Relaxed structures from a DFT study of a vacancy of Y in Y2O3 (Ia-3); on the Y site with 6 O at a mean 2.28 Å

They can include metastable forms, forms that only their symmetry keeps from distorting, and reference structures, such as a clean host or a free molecule. Many lattices were held, and may come from another functional. Learned potentials proposed many of the starting structures, and made any amorphous part.

A supercell with the defect (96 O and 63 Y atoms, charge +1, net moment 2 μB), relaxed in HSE06:
159
Lattice="0 -10.6089 -10.6089 -10.6089 10.6089 0 10.6089 0 -10.6089" pbc="T T T"
Y 5.309 -5.302 -21.203
O 6.766 -6.688 -20.163
O 9.529 -9.125 -19.814
O 1.375 -1.074 -19.69
Y 7.606 -5.307 -18.564
Y -2.284 0.006 -18.587
Y 5.3 -2.646 -18.245
Y -0.008 2.651 -18.225
O 9.215 -6.348 -17.389
O 3.926 -4.27 -17.412
O 1.383 1.052 -17.412
O 6.346 -6.806 -17.283
O 1.045 -3.821 -17.292
O -1.03 -1.487 -17.288
O 6.769 -3.928 -16.963
O 3.811 -1.383 -17.012
O -1.498 1.375 -16.928
Y 7.962 -7.616 -15.916
Y -0.005 -5.308 -15.894
Y 5.299 -5.315 -15.927
Y 10.605 -5.296 -15.906
Y 2.652 -3.002 -15.923
Y -2.594 -2.34 -15.927
Y 0.016 0.001 -15.912
Y 2.651 2.31 -15.918
O -1.468 -3.932 -14.86
O 9.118 -3.918 -14.867
O 1.507 -1.384 -14.869
O 3.837 -6.837 -14.819
O -3.904 1.372 -14.849
O -4.188 -1.536 -14.566
O 4.26 -3.858 -14.544
O 6.331 -1.497 -14.547
O 1.052 1.489 -14.534
O -1.048 3.816 -14.533
O 6.689 -6.344 -14.408
O 1.397 -4.267 -14.431
O -1.365 -1.045 -14.416
O 3.928 1.044 -14.43
O -6.411 0.419 -13.766
Y 0.019 -2.656 -13.601
Y 5.394 -7.867 -13.523
Y -2.988 -0.003 -13.264
Y 2.315 -0.001 -13.262
Y 7.582 -0.001 -13.251
Y -2.296 5.323 -13.262
Y -2.261 -5.346 -13.25
Y 3.001 -5.319 -13.247
Y -5.186 -2.757 -12.998
Y 0.067 -8.03 -12.879
Y 5.297 -2.659 -12.916
Y 0.016 2.653 -12.924
O -6.404 -0.45 -12.772
O 1.398 -6.314 -12.093
O -3.905 -4.281 -12.11
O 6.675 -4.265 -12.102
O 3.921 -1.045 -12.089
O -1.367 1.042 -12.112
O 1.393 4.275 -12.106
O 4.29 -6.778 -11.968
O -1.046 -3.811 -11.986
O 1.05 -1.487 -11.987
O -4.194 1.525 -11.966
O 6.318 1.49 -11.975
O 4.254 3.858 -11.982
O -1.07 6.779 -12
O 3.807 -3.925 -11.656
O -3.899 -1.383 -11.678
O 1.503 1.387 -11.654
O -1.473 3.927 -11.662
O -1.48 -6.699 -11.633
O 6.771 -1.387 -11.647
O 1.309 -9.07 -11.382
Y 2.627 -7.602 -10.592
Y 0.002 -5.31 -10.607
Y 5.301 -5.291 -10.593
Y -2.642 -3 -10.604
Y -8.075 -2.368 -10.56
Y 2.648 -2.308 -10.604
Y 0.014 0 -10.617
Y 5.294 -0.005 -10.592
Y -2.608 2.334 -10.604
Y 7.965 2.294 -10.607
Y 2.654 3.002 -10.603
Y -0.01 5.304 -10.624
Y -2.654 7.616 -10.611
Y -5.232 0.1 -10.545
O 1.481 -3.913 -9.557
O -1.498 -1.375 -9.584
O -6.753 1.4 -9.564
O -3.803 3.929 -9.562
O 1.494 6.665 -9.555
O 3.796 1.381 -9.505
O -1.514 9.211 -9.54
O -6.352 -1.462 -9.361
O 1.035 -6.757 -9.194
O -4.261 -3.812 -9.239
O 4.25 -1.496 -9.208
O -1.039 1.488 -9.242
O 1.041 3.823 -9.243
O -4.246 6.795 -9.231
O -1.395 -4.246 -9.113
O 1.377 -1.044 -9.112
O 6.662 1.042 -9.091
O -3.911 1.055 -9.122
O -6.672 4.278 -9.089
O 3.924 4.265 -9.116
O -1.373 6.337 -9.13
Y 0 -2.645 -8.293
Y 5.298 2.642 -8.278
Y -5.305 2.682 -8.291
Y -0.026 7.96 -8.29
Y 2.289 -5.314 -7.967
Y -7.62 0.016 -7.982
Y -2.301 -0.011 -7.962
Y -2.98 5.301 -7.963
Y 2.302 5.309 -7.958
Y 2.978 -0.019 -7.929
Y -0.03 2.67 -7.651
Y -5.285 7.926 -7.632
O -3.934 -1.051 -6.82
O 1.34 1.07 -6.838
O -1.37 4.271 -6.793
O -6.66 6.324 -6.81
O -3.912 9.543 -6.803
O 1.058 -3.815 -6.683
O -1.055 -1.465 -6.681
O -6.351 1.498 -6.69
O -4.239 3.81 -6.683
O 4.239 1.448 -6.552
O -1.539 1.41 -6.389
O 1.492 3.937 -6.375
O -3.795 6.673 -6.357
O 3.842 -1.416 -6.321
O -9.127 3.932 -6.333
Y 2.523 2.361 -5.363
Y -7.88 7.514 -5.358
Y -5.216 10.506 -5.376
Y -2.653 -2.304 -5.302
Y -5.308 0.005 -5.318
Y -0.096 0.134 -5.278
Y -2.648 3.011 -5.286
Y -5.273 5.265 -5.318
O 1.357 -1.462 -4.538
O -3.822 1.382 -4.261
O -6.798 3.93 -4.254
O 0.983 1.618 -4.055
O -6.3 6.76 -3.952
O -1.049 3.822 -3.918
O -1.392 -1.036 -3.805
O -3.923 4.259 -3.803
O -9.208 6.394 -3.815
Y -5.309 2.651 -2.992
Y -0.006 -2.627 -2.941
Y -7.604 5.319 -2.657
O -1.415 1.02 -1.498
O -9.614 8.942 -1.272
O -6.755 6.828 -1.106
Y 0.032 -0.015 -0.06
